Relaxed structures from a DFT study of O on C's site at the single Shockley stacking fault (4,2) on (0001) in SiC (P63mc)

They can include metastable forms and reference structures, such as a clean host or a free molecule. Learned potentials proposed many of the starting structures, and made any amorphous part.

A guest at one site (C143OSi144), relaxed in r2SCAN:
288
Lattice="9.2357 -5.3322 0 0 10.6644 0 -1.5393 -0.8887 30.214" pbc="T T T"
Si 4.623 -2.664 0.003
Si 7.701 -2.664 0.003
Si 0.005 0.002 0.003
Si 3.083 0.002 0.003
Si 6.162 0.002 0.002
Si 1.544 2.668 0.003
Si 4.623 2.668 0.002
Si 7.701 2.668 0.003
Si 0.005 5.334 0.003
Si 3.083 5.334 0.002
Si 6.162 5.334 0.003
Si 1.544 8 0.003
C 4.62 -2.666 1.896
C 7.699 -2.665 1.896
C 0.002 0.001 1.896
C 3.081 0.001 1.896
C 6.159 0.001 1.896
C 1.542 2.667 1.896
C 4.62 2.667 1.896
C 7.699 2.667 1.896
C 0.002 5.333 1.896
C 3.081 5.333 1.896
C 6.159 5.333 1.896
C 1.542 7.999 1.896
Si 6.159 -3.554 2.522
Si 1.541 -0.888 2.521
Si 4.62 -0.888 2.521
Si 7.698 -0.888 2.521
Si 0.002 1.778 2.521
Si 3.08 1.778 2.521
Si 6.159 1.778 2.521
Si 1.541 4.444 2.521
Si 4.62 4.444 2.521
Si 7.698 4.444 2.521
Si 0.002 7.11 2.522
Si 3.08 7.11 2.521
C 6.157 -3.556 4.409
C 1.539 -0.89 4.409
C 4.617 -0.89 4.409
C 7.696 -0.89 4.409
C 0 1.777 4.409
C 3.078 1.776 4.409
C 6.157 1.776 4.409
C 1.539 4.443 4.409
C 4.617 4.443 4.409
C 7.696 4.443 4.409
C 0 7.109 4.409
C 3.078 7.109 4.409
Si 7.696 -4.445 5.037
Si 3.078 -1.779 5.036
Si 6.156 -1.779 5.037
Si 1.538 0.888 5.036
Si 4.617 0.887 5.036
Si 7.696 0.887 5.037
Si -0.001 3.554 5.036
Si 3.077 3.554 5.036
Si 6.156 3.554 5.036
Si 1.538 6.22 5.037
Si 4.617 6.22 5.037
Si -0.001 8.886 5.037
C 7.693 -4.446 6.924
C 3.075 -1.78 6.924
C 6.154 -1.78 6.924
C 1.536 0.886 6.924
C 4.615 0.886 6.923
C 7.694 0.886 6.924
C -0.003 3.552 6.924
C 3.075 3.552 6.923
C 6.154 3.552 6.923
C 1.536 6.218 6.924
C 4.615 6.219 6.924
C -0.003 8.885 6.924
Si 4.614 -2.668 7.557
Si 7.693 -2.669 7.556
Si -0.003 -0.003 7.557
Si 3.075 -0.003 7.556
Si 6.154 -0.003 7.556
Si 1.535 2.663 7.556
Si 4.614 2.663 7.554
Si 7.693 2.663 7.556
Si -0.003 5.329 7.557
Si 3.075 5.329 7.556
Si 6.153 5.33 7.556
Si 1.536 7.996 7.556
C 7.691 -2.67 9.45
C 3.072 -0.004 9.449
C 6.151 -0.004 9.45
C 1.533 2.662 9.449
C 4.611 2.661 9.446
C 7.691 2.662 9.449
C 3.073 5.328 9.45
C 6.151 5.328 9.449
C 1.534 7.994 9.45
C 4.611 -2.669 9.451
C -0.006 -0.004 9.45
C -0.005 5.326 9.451
Si 7.689 -4.447 10.074
Si 3.071 -1.78 10.078
Si 6.151 -1.782 10.075
Si 1.534 0.885 10.076
Si 4.61 0.885 10.074
Si 7.691 0.884 10.075
Si -0.006 3.549 10.078
Si 3.072 3.549 10.074
Si 6.148 3.549 10.07
Si 1.533 6.217 10.075
Si 4.612 6.218 10.075
Si -0.006 8.881 10.074
C 7.686 -4.449 11.963
C 3.067 -1.779 11.969
C 6.149 -1.782 11.963
C 1.533 0.884 11.965
C 4.608 0.883 11.961
C 7.69 0.882 11.963
C -0.007 3.544 11.969
C 3.07 3.548 11.961
C 6.143 3.546 11.955
C 1.532 6.216 11.963
C 4.61 6.217 11.963
C -0.009 8.88 11.963
Si 6.148 -3.558 12.588
Si 1.522 -0.888 12.595
Si 4.612 -0.892 12.59
Si 7.688 -0.895 12.59
Si -0.007 1.761 12.595
Si 3.072 1.773 12.59
Si 6.147 1.768 12.586
Si 1.534 4.438 12.59
Si 4.606 4.439 12.586
Si 7.682 4.435 12.575
Si -0.007 7.102 12.588
Si 3.07 7.105 12.59
C 6.15 -3.559 14.48
C 1.519 -0.887 14.501
C 4.611 -0.892 14.477
C 7.693 -0.896 14.478
C -0.008 1.758 14.501
C 3.069 1.771 14.482
C 6.146 1.767 14.473
C 1.533 4.438 14.477
C 4.604 4.438 14.473
C 7.666 4.425 14.46
C -0.007 7.105 14.48
C 3.071 7.109 14.478
Si -0.042 -0.025 15.009
Si 4.607 -2.665 15.105
Si 7.693 -2.667 15.102
Si 3.076 -0.007 15.11
Si 6.153 -0.007 15.101
Si 1.532 2.666 15.11
Si 4.613 2.663 15.102
Si 7.678 2.651 15.095
Si -0.003 5.321 15.105
Si 3.071 5.331 15.101
Si 6.136 5.323 15.095
Si 1.537 7.995 15.102
O -0.298 -0.173 16.858
C 4.622 -2.661 16.993
C 7.715 -2.692 16.989
C 3.125 -0.002 16.987
C 6.179 -0.01 16.991
C 1.562 2.706 16.987
C 4.623 2.668 16.988
C 7.684 2.652 16.985
C 0.007 5.332 16.993
C 6.139 5.328 16.985
C 3.081 5.355 16.991
C 1.527 8.026 16.989
Si 7.626 -4.435 17.62
Si 3.086 -1.766 17.616
Si 6.165 -1.785 17.625
Si 4.638 0.894 17.627
Si 7.706 0.878 17.622
Si 0.014 3.554 17.616
Si 3.093 3.568 17.627
Si 6.151 3.55 17.612
Si 1.537 6.231 17.625
Si 4.613 6.233 17.622
Si -0.027 8.821 17.62
Si 1.774 1.024 17.72
C 7.723 -4.449 19.489
C 3.092 -1.765 19.514
C 6.174 -1.773 19.517
C 4.64 0.893 19.521
C 7.712 0.896 19.517
C 0.018 3.559 19.514
C 3.094 3.571 19.521
C 6.166 3.559 19.51
C 1.552 6.232 19.517
C 4.632 6.23 19.517
C 0.009 8.911 19.489
C 1.578 0.91 19.56
Si 4.632 -2.658 20.141
Si 7.715 -2.659 20.134
Si 0.025 0.014 20.138
Si 6.176 0.005 20.146
Si 4.628 2.671 20.143
Si 7.703 2.674 20.136
Si 0.014 5.34 20.141
Si 3.093 5.345 20.146
Si 6.168 5.333 20.136
Si 1.555 8.01 20.134
Si 3.112 0.007 20.164
Si 1.563 2.691 20.164
C 4.63 -2.659 22.029
C 7.711 -2.665 22.023
C 0.013 0.007 22.027
C 3.097 0.003 22.043
C 6.172 0.005 22.033
C 1.552 2.679 22.043
C 4.631 2.673 22.031
C 7.71 2.675 22.024
C 0.013 5.338 22.029
C 3.091 5.342 22.033
C 6.172 5.338 22.024
C 1.548 8.009 22.023
Si 6.169 -3.549 22.659
Si 1.552 -0.882 22.664
Si 4.634 -0.885 22.67
Si 7.711 -0.885 22.661
Si 0.013 1.784 22.664
Si 3.092 1.785 22.667
Si 6.17 1.783 22.662
Si 1.552 4.455 22.67
Si 4.63 4.451 22.662
Si 7.709 4.45 22.661
Si 0.011 7.117 22.659
Si 3.09 7.119 22.661
C 6.168 -3.55 24.553
C 1.549 -0.883 24.556
C 4.631 -0.884 24.56
C 7.708 -0.885 24.555
C 0.01 1.782 24.556
C 3.09 1.783 24.559
C 6.168 1.783 24.555
C 4.629 4.45 24.555
C 7.706 4.449 24.554
C 1.55 4.451 24.56
C 0.01 7.115 24.553
C 3.088 7.117 24.555
Si 4.628 -2.661 25.182
Si 7.706 -2.662 25.182
Si 0.009 0.005 25.182
Si 3.089 0.005 25.183
Si 6.169 0.005 25.182
Si 1.549 2.672 25.183
Si 4.629 2.672 25.182
Si 7.706 2.671 25.181
Si 0.01 5.338 25.182
Si 3.089 5.339 25.182
Si 6.167 5.337 25.181
Si 1.549 8.004 25.182
C 4.626 -2.663 27.07
C 7.704 -2.663 27.069
C 0.008 0.004 27.07
C 3.086 0.004 27.07
C 6.166 0.004 27.07
C 1.547 2.67 27.07
C 4.626 2.67 27.069
C 7.704 2.67 27.069
C 0.007 5.337 27.07
C 3.087 5.337 27.07
C 6.165 5.336 27.069
C 1.547 8.002 27.069
Si 7.704 -4.44 27.697
Si 3.086 -1.774 27.697
Si 6.165 -1.774 27.697
Si 1.547 0.892 27.697
Si 4.625 0.892 27.697
Si 7.704 0.893 27.698
Si 0.007 3.559 27.697
Si 3.086 3.559 27.697
Si 6.165 3.559 27.697
Si 1.547 6.225 27.697
Si 4.626 6.224 27.698
Si 0.007 8.891 27.697
C 7.702 -4.441 29.584
C 3.084 -1.775 29.584
C 6.162 -1.775 29.584
C 1.544 0.891 29.584
C 4.623 0.891 29.584
C 7.702 0.891 29.585
C 0.005 3.557 29.584
C 3.084 3.557 29.584
C 6.162 3.557 29.584
C 1.544 6.223 29.584
C 4.623 6.223 29.585
C 0.005 8.889 29.584

A guest at one site (C143OSi144), relaxed in r2SCAN:
288
Lattice="9.2357 -5.3322 0 0 10.6644 0 -1.5393 -0.8887 30.214" pbc="T T T"
Si 4.618 -2.663 0.002
Si 7.697 -2.663 0.001
Si 0 0.003 0.002
Si 3.079 0.003 0.002
Si 6.157 0.003 0.002
Si 1.539 2.669 0.001
Si 4.618 2.669 0.002
Si 7.697 2.669 0.002
Si 0 5.335 0.002
Si 3.079 5.335 0.002
Si 6.157 5.335 0.002
Si 1.539 8.002 0.002
C 4.618 -2.668 1.895
C 7.697 -2.667 1.895
C 0 -0.001 1.895
C 3.079 -0.001 1.895
C 6.157 -0.001 1.895
C 1.539 2.665 1.895
C 4.618 2.665 1.895
C 7.697 2.665 1.895
C 0 5.331 1.895
C 3.079 5.331 1.895
C 6.157 5.331 1.895
C 1.539 7.997 1.895
Si 6.157 -3.557 2.519
Si 1.54 -0.891 2.519
Si 4.618 -0.891 2.519
Si 7.697 -0.891 2.519
Si 0 1.776 2.519
Si 3.079 1.775 2.519
Si 6.157 1.775 2.519
Si 1.539 4.441 2.519
Si 4.618 4.441 2.519
Si 7.697 4.442 2.519
Si 0 7.108 2.519
Si 3.079 7.107 2.519
C 6.157 -3.561 4.406
C 1.54 -0.895 4.407
C 4.618 -0.895 4.406
C 7.697 -0.895 4.406
C 0 1.771 4.407
C 3.079 1.771 4.406
C 6.158 1.771 4.407
C 1.539 4.437 4.406
C 4.618 4.437 4.406
C 7.696 4.437 4.407
C 0 7.103 4.407
C 3.078 7.103 4.407
Si 7.697 -4.45 5.032
Si 3.079 -1.785 5.032
Si 6.158 -1.784 5.032
Si 1.54 0.882 5.032
Si 4.618 0.881 5.032
Si 7.697 0.881 5.033
Si 0 3.548 5.033
Si 3.078 3.548 5.032
Si 6.157 3.548 5.032
Si 1.539 6.213 5.033
Si 4.618 6.213 5.032
Si 0 8.88 5.032
C 7.697 -4.454 6.92
C 3.08 -1.789 6.919
C 6.158 -1.788 6.919
C 1.539 0.879 6.92
C 4.618 0.877 6.919
C 7.697 0.876 6.92
C 0 3.543 6.921
C 3.078 3.544 6.919
C 6.156 3.543 6.919
C 1.539 6.208 6.92
C 4.618 6.209 6.919
C 0 8.876 6.919
Si 4.62 -2.679 7.548
Si 0 -0.011 7.55
Si 3.078 -0.012 7.549
Si 4.616 2.653 7.548
Si 7.696 2.653 7.548
Si 6.158 5.32 7.549
Si 1.54 7.985 7.548
Si 7.697 -2.677 7.553
Si 6.157 -0.012 7.551
Si 1.539 2.655 7.553
Si 0 5.318 7.554
Si 3.079 5.32 7.551
C 4.623 -2.684 9.44
C 7.697 -2.68 9.448
C 0 -0.015 9.442
C 3.077 -0.017 9.442
C 6.156 -0.016 9.445
C 4.613 2.648 9.44
C 7.695 2.648 9.439
C 1.539 2.652 9.448
C 3.081 5.316 9.445
C 6.159 5.315 9.442
C 1.541 7.98 9.439
C 0 5.313 9.45
Si 7.697 -4.458 10.068
Si 3.084 -1.798 10.058
Si 6.157 -1.792 10.073
Si 1.539 0.874 10.068
Si 4.614 0.872 10.068
Si 7.695 0.871 10.069
Si 0 3.534 10.08
Si 3.079 3.54 10.073
Si 6.152 3.534 10.058
Si 1.541 6.203 10.069
Si 4.622 6.204 10.068
Si 0 8.867 10.057
C 3.09 -1.806 11.938
C 6.146 3.527 11.938
C 0 8.865 11.939
C 7.696 -4.463 11.957
C 6.156 -1.793 11.964
C 1.54 0.869 11.957
C 4.611 0.869 11.956
C 7.695 0.868 11.957
C 0 3.527 11.978
C 3.08 3.539 11.964
C 1.541 6.2 11.957
C 4.625 6.201 11.956
Si 1.556 -0.92 12.546
Si 7.68 4.412 12.546
Si 6.159 -3.571 12.59
Si 4.613 -0.906 12.589
Si 7.695 -0.907 12.594
Si 0 1.743 12.602
Si 3.077 1.762 12.59
Si 6.151 1.754 12.579
Si 1.541 4.425 12.594
Si 4.623 4.426 12.589
Si 0 7.09 12.578
Si 3.085 7.086 12.579
C 1.567 -0.934 14.414
C 7.669 4.398 14.414
C 6.162 -3.564 14.48
C 4.602 -0.9 14.483
C 7.697 -0.906 14.482
C 0 1.707 14.53
C 3.074 1.768 14.48
C 6.145 1.751 14.465
C 1.539 4.426 14.482
C 4.634 4.432 14.483
C 0 7.092 14.467
C 3.091 7.083 14.465
Si 0 -0.134 14.961
Si 4.618 -2.676 15.107
Si 7.695 -2.681 15.123
Si 3.052 -0.005 15.111
Si 6.143 -0.019 15.106
Si 7.681 2.632 15.081
Si 1.541 2.651 15.123
Si 4.618 2.656 15.107
Si 0 5.319 15.106
Si 3.093 5.314 15.106
Si 6.184 5.327 15.111
Si 1.555 7.964 15.081
O 0.001 -0.563 16.579
C 4.612 -2.651 16.994
C 7.685 -2.598 16.998
C 2.962 0.03 17.007
C 6.11 0.006 16.993
C 7.666 2.614 16.975
C 1.55 2.734 16.998
C 4.624 2.681 16.994
C 3.126 5.338 16.993
C 0 5.352 16.994
C 6.274 5.362 17.007
C 1.57 7.946 16.975
Si 0 8.732 17.547
Si 3.058 -1.76 17.624
Si 6.138 -1.756 17.628
Si 4.563 0.905 17.626
Si 7.666 0.869 17.623
Si 0 3.593 17.626
Si 3.098 3.576 17.628
Si 6.178 3.572 17.624
Si 1.57 6.201 17.623
Si 4.673 6.237 17.626
Si 7.839 -4.312 17.724
Si 1.397 1.02 17.724
C 0 8.931 19.442
C 3.078 -1.753 19.518
C 6.154 -1.752 19.523
C 4.612 0.91 19.521
C 7.694 0.907 19.516
C 0 3.576 19.524
C 3.082 3.58 19.523
C 6.158 3.579 19.518
C 1.542 6.239 19.516
C 4.624 6.242 19.521
C 7.683 -4.404 19.588
C 1.553 0.928 19.587
Si 4.619 -2.645 20.145
Si 6.152 0.023 20.146
Si 4.617 2.687 20.145
Si 7.696 2.693 20.124
Si 0 5.353 20.145
Si 3.084 5.355 20.146
Si 1.54 8.025 20.124
Si 7.692 -2.629 20.17
Si 0 0.034 20.15
Si 3.084 0.023 20.16
Si 1.544 2.703 20.17
Si 6.152 5.355 20.16
C 4.618 -2.648 22.033
C 7.696 -2.64 22.05
C 0 0.01 22.039
C 3.083 0.014 22.044
C 6.157 0.02 22.034
C 1.54 2.692 22.05
C 4.618 2.684 22.033
C 7.702 2.688 22.018
C 6.153 5.346 22.044
C 0 5.353 22.033
C 3.079 5.352 22.034
C 1.534 8.02 22.018
Si 6.156 -3.538 22.669
Si 1.54 -0.873 22.667
Si 4.62 -0.872 22.67
Si 7.697 -0.866 22.672
Si 0 1.794 22.669
Si 3.08 1.794 22.669
Si 6.16 1.797 22.659
Si 1.539 4.467 22.672
Si 4.616 4.46 22.67
Si 7.696 4.459 22.667
Si 0 7.129 22.659
Si 3.077 7.129 22.659
C 6.156 -3.541 24.561
C 1.54 -0.876 24.56
C 4.621 -0.875 24.562
C 7.697 -0.872 24.563
C 0 1.789 24.561
C 3.08 1.791 24.561
C 6.159 1.793 24.555
C 1.539 4.46 24.563
C 4.615 4.457 24.562
C 7.696 4.456 24.56
C 0 7.125 24.555
C 3.077 7.125 24.555
Si 4.617 -2.653 25.184
Si 7.696 -2.653 25.184
Si 0 0.011 25.184
Si 3.08 0.012 25.184
Si 6.158 0.015 25.185
Si 1.54 2.68 25.184
Si 4.619 2.679 25.184
Si 7.697 2.679 25.183
Si 0 5.348 25.185
Si 3.078 5.347 25.185
Si 6.156 5.344 25.184
Si 1.539 8.012 25.183
C 4.617 -2.658 27.071
C 7.697 -2.657 27.072
C 0 0.008 27.072
C 3.079 0.009 27.072
C 6.157 0.01 27.072
C 1.54 2.675 27.072
C 4.619 2.675 27.072
C 7.697 2.675 27.071
C 0 5.342 27.072
C 3.079 5.342 27.072
C 6.157 5.341 27.072
C 1.539 8.007 27.071
Si 7.697 -4.435 27.697
Si 3.078 -1.769 27.698
Si 6.157 -1.769 27.697
Si 1.539 0.897 27.697
Si 4.618 0.897 27.698
Si 7.697 0.897 27.698
Si 0 3.563 27.697
Si 3.079 3.563 27.697
Si 6.158 3.563 27.698
Si 1.54 6.229 27.698
Si 4.618 6.229 27.698
Si 0 8.895 27.697
C 7.697 -4.439 29.585
C 3.079 -1.773 29.585
C 6.157 -1.773 29.584
C 1.539 0.893 29.585
C 4.618 0.893 29.585
C 7.697 0.893 29.585
C 0 3.559 29.585
C 3.079 3.559 29.585
C 6.158 3.559 29.585
C 1.539 6.225 29.585
C 4.618 6.225 29.585
C 0 8.891 29.585

A guest at one site (C143OSi144), relaxed in r2SCAN:
288
Lattice="9.2357 -5.3322 0 0 10.6644 0 -1.5393 -0.8887 30.214" pbc="T T T"
Si 4.621 -2.669 0
Si 7.7 -2.669 0.001
Si 0.004 -0.002 0.001
Si 3.082 -0.003 0
Si 6.161 -0.003 0
Si 1.543 2.664 0.001
Si 4.621 2.664 0
Si 7.7 2.664 0
Si 0.003 5.33 0.001
Si 3.082 5.33 0
Si 6.161 5.33 0.001
Si 1.543 7.996 0
C 4.616 -2.665 1.894
C 7.694 -2.665 1.894
C -0.002 0.001 1.894
C 3.076 0.001 1.893
C 6.155 0.001 1.894
C 1.537 2.667 1.894
C 4.616 2.667 1.894
C 7.694 2.667 1.894
C -0.002 5.333 1.894
C 3.076 5.333 1.894
C 6.155 5.333 1.894
C 1.537 7.999 1.894
Si 6.154 -3.554 2.519
Si 1.536 -0.887 2.519
Si 4.615 -0.888 2.519
Si 7.693 -0.887 2.519
Si -0.003 1.779 2.519
Si 3.075 1.779 2.519
Si 6.154 1.779 2.519
Si 1.536 4.445 2.519
Si 4.615 4.445 2.519
Si 7.693 4.445 2.519
Si -0.003 7.111 2.519
Si 3.076 7.111 2.519
C 6.149 -3.55 4.407
C 1.531 -0.884 4.407
C 4.609 -0.885 4.407
C 7.687 -0.884 4.407
C -0.008 1.782 4.407
C 3.07 1.782 4.407
C 6.148 1.782 4.406
C 1.531 4.448 4.406
C 4.609 4.448 4.407
C 7.688 4.448 4.407
C -0.009 7.114 4.407
C 3.07 7.115 4.407
Si 7.687 -4.439 5.034
Si 3.069 -1.772 5.035
Si 6.147 -1.772 5.035
Si 1.53 0.893 5.034
Si 4.608 0.893 5.034
Si 7.686 0.894 5.033
Si -0.01 3.56 5.034
Si 3.069 3.56 5.033
Si 6.147 3.56 5.033
Si 1.53 6.227 5.034
Si 4.608 6.227 5.035
Si -0.009 8.892 5.034
C 7.682 -4.436 6.921
C 3.063 -1.769 6.923
C 6.141 -1.769 6.922
C 1.525 0.896 6.922
C 4.603 0.895 6.921
C 7.681 0.897 6.92
C -0.015 3.563 6.921
C 3.063 3.563 6.92
C 6.142 3.563 6.921
C 1.525 6.23 6.921
C 4.602 6.23 6.922
C -0.014 8.895 6.922
Si 4.6 -2.656 7.558
Si 7.68 -2.657 7.551
Si -0.015 0.008 7.554
Si 3.063 0.008 7.556
Si 6.142 0.009 7.553
Si 1.523 2.673 7.552
Si 4.601 2.673 7.551
Si 7.682 2.676 7.552
Si -0.015 5.343 7.551
Si 3.063 5.34 7.553
Si 6.141 5.341 7.551
Si 1.524 8.007 7.556
C 7.674 -2.653 9.443
C -0.02 0.011 9.447
C 6.137 0.013 9.447
C 1.517 2.675 9.445
C 4.594 2.675 9.441
C 7.677 2.681 9.445
C -0.02 5.348 9.441
C 3.057 5.342 9.447
C 6.134 5.345 9.443
C 4.591 -2.651 9.454
C 3.058 0.011 9.451
C 1.519 8.01 9.452
Si 7.673 -4.431 10.066
Si 3.05 -1.761 10.089
Si 6.134 -1.764 10.072
Si 1.518 0.898 10.076
Si 4.598 0.9 10.074
Si 7.677 0.904 10.068
Si -0.023 3.571 10.062
Si 3.055 3.563 10.068
Si 6.131 3.566 10.063
Si 1.519 6.232 10.074
Si 4.595 6.233 10.072
Si -0.019 8.9 10.076
C -0.028 3.578 11.943
C 6.122 3.567 11.943
C 7.67 -4.429 11.951
C 3.038 -1.754 11.988
C 6.13 -1.761 11.96
C 1.513 0.903 11.966
C 4.596 0.902 11.964
C 7.674 0.91 11.955
C 3.049 3.563 11.955
C 1.516 6.233 11.964
C 4.59 6.236 11.96
C -0.026 8.902 11.966
Si 6.133 -3.541 12.582
Si 1.488 -0.859 12.635
Si 4.59 -0.874 12.596
Si 7.671 -0.866 12.576
Si -0.026 1.803 12.566
Si 3.055 1.788 12.59
Si 6.136 1.796 12.585
Si 1.512 4.452 12.585
Si 4.585 4.454 12.576
Si 7.661 4.453 12.567
Si -0.021 7.124 12.59
Si 3.052 7.125 12.596
C -0.031 1.842 14.433
C 7.625 4.438 14.434
C 6.138 -3.544 14.472
C 4.589 -0.875 14.485
C 7.669 -0.854 14.459
C 3.06 1.784 14.48
C 6.141 1.798 14.48
C 1.514 4.446 14.48
C 4.573 4.449 14.459
C -0.015 7.122 14.48
C 3.052 7.127 14.485
C 1.445 -0.835 14.563
Si 4.6 -2.656 15.102
Si 7.673 -2.621 15.079
Si 3.047 0.013 15.124
Si 6.137 0.022 15.099
Si -0.201 0.116 15.122
Si 1.517 2.661 15.095
Si 4.6 2.676 15.1
Si 7.689 2.687 15.095
Si -0.018 5.342 15.1
Si 3.049 5.338 15.099
Si 6.106 5.329 15.08
Si 1.512 8.019 15.124
C 4.631 -2.674 16.991
C 7.679 -2.605 16.961
C 3.156 -0.011 17.009
C 6.186 0.024 16.989
C 1.521 2.585 16.998
C 4.635 2.661 16.991
C 7.757 2.722 16.998
C 0.013 5.319 16.991
C 3.072 5.295 16.989
C 6.095 5.316 16.961
C 1.587 7.936 17.009
Si 7.655 -4.42 17.396
O 0.516 -0.299 17.377
Si 3.111 -1.797 17.635
Si 6.163 -1.762 17.62
Si 4.668 0.892 17.629
Si 7.728 0.897 17.625
Si 0.001 3.536 17.62
Si 3.087 3.523 17.625
Si 6.173 3.563 17.62
Si 1.561 6.175 17.629
Si 4.607 6.208 17.62
Si 1.692 0.846 17.724
Si 0.113 8.775 17.724
C 7.751 -4.475 19.398
C 3.101 -1.791 19.53
C 6.179 -1.792 19.511
C 4.653 0.876 19.524
C 7.722 0.874 19.519
C 0.027 3.539 19.512
C 3.103 3.539 19.519
C 6.184 3.539 19.512
C 1.567 6.196 19.524
C 4.641 6.208 19.511
C 1.597 0.888 19.569
C 0.029 8.837 19.569
Si 4.645 -2.682 20.143
Si 7.725 -2.702 20.099
Si 0.028 -0.016 20.122
Si 6.186 -0.018 20.145
Si 4.646 2.653 20.144
Si 0.025 5.314 20.144
Si 3.108 5.315 20.145
Si 6.202 5.324 20.099
Si 3.124 -0.016 20.171
Si 7.712 2.642 20.162
Si 1.567 2.664 20.162
Si 1.576 7.966 20.171
C 4.642 -2.68 22.03
C 7.72 -2.69 22.003
C 0.02 -0.012 22.017
C 3.108 -0.015 22.047
C 6.181 -0.016 22.032
C 7.713 2.649 22.041
C 1.562 2.66 22.041
C 4.641 2.654 22.031
C 0.022 5.317 22.031
C 3.104 5.319 22.032
C 6.189 5.323 22.003
C 1.567 7.979 22.047
Si 6.183 -3.57 22.651
Si 1.56 -0.901 22.663
Si 4.644 -0.906 22.67
Si 7.719 -0.91 22.653
Si 0.02 1.764 22.656
Si 3.102 1.768 22.668
Si 6.176 1.761 22.668
Si 1.563 4.434 22.668
Si 4.647 4.434 22.653
Si 7.718 4.433 22.656
Si 0.019 7.094 22.668
Si 3.106 7.094 22.67
C 6.176 -3.566 24.548
C 7.714 -0.903 24.55
C 4.639 4.435 24.55
C 1.554 -0.898 24.555
C 4.636 -0.901 24.56
C 0.016 1.767 24.551
C 3.096 1.769 24.558
C 6.173 1.765 24.559
C 1.557 4.436 24.559
C 7.713 4.434 24.551
C 0.016 7.098 24.558
C 3.098 7.099 24.56
Si 4.637 -2.678 25.182
Si 7.712 -2.678 25.178
Si 0.015 -0.009 25.179
Si 3.095 -0.01 25.181
Si 6.175 -0.012 25.181
Si 1.554 2.657 25.18
Si 4.635 2.658 25.181
Si 7.711 2.657 25.18
Si 0.015 5.321 25.181
Si 3.098 5.322 25.181
Si 6.175 5.323 25.178
Si 1.555 7.988 25.181
C 4.63 -2.674 27.069
C 7.707 -2.673 27.067
C 0.01 -0.006 27.067
C 3.089 -0.007 27.068
C 6.169 -0.007 27.069
C 1.549 2.659 27.068
C 4.629 2.66 27.068
C 7.707 2.66 27.068
C 0.01 5.325 27.068
C 3.091 5.325 27.069
C 6.168 5.326 27.067
C 1.55 7.992 27.068
Si 7.706 -4.45 27.695
Si 3.089 -1.784 27.695
Si 6.168 -1.784 27.696
Si 1.549 0.882 27.695
Si 4.628 0.883 27.695
Si 7.706 0.883 27.696
Si 0.009 3.548 27.695
Si 3.088 3.548 27.696
Si 6.167 3.549 27.695
Si 1.549 6.214 27.695
Si 4.628 6.214 27.696
Si 0.01 8.881 27.695
C 7.701 -4.447 29.582
C 3.083 -1.781 29.582
C 6.162 -1.781 29.583
C 1.544 0.886 29.582
C 4.623 0.886 29.582
C 7.701 0.886 29.583
C 0.004 3.552 29.583
C 3.083 3.552 29.583
C 6.162 3.552 29.583
C 1.544 6.218 29.582
C 4.623 6.218 29.583
C 0.005 8.884 29.582
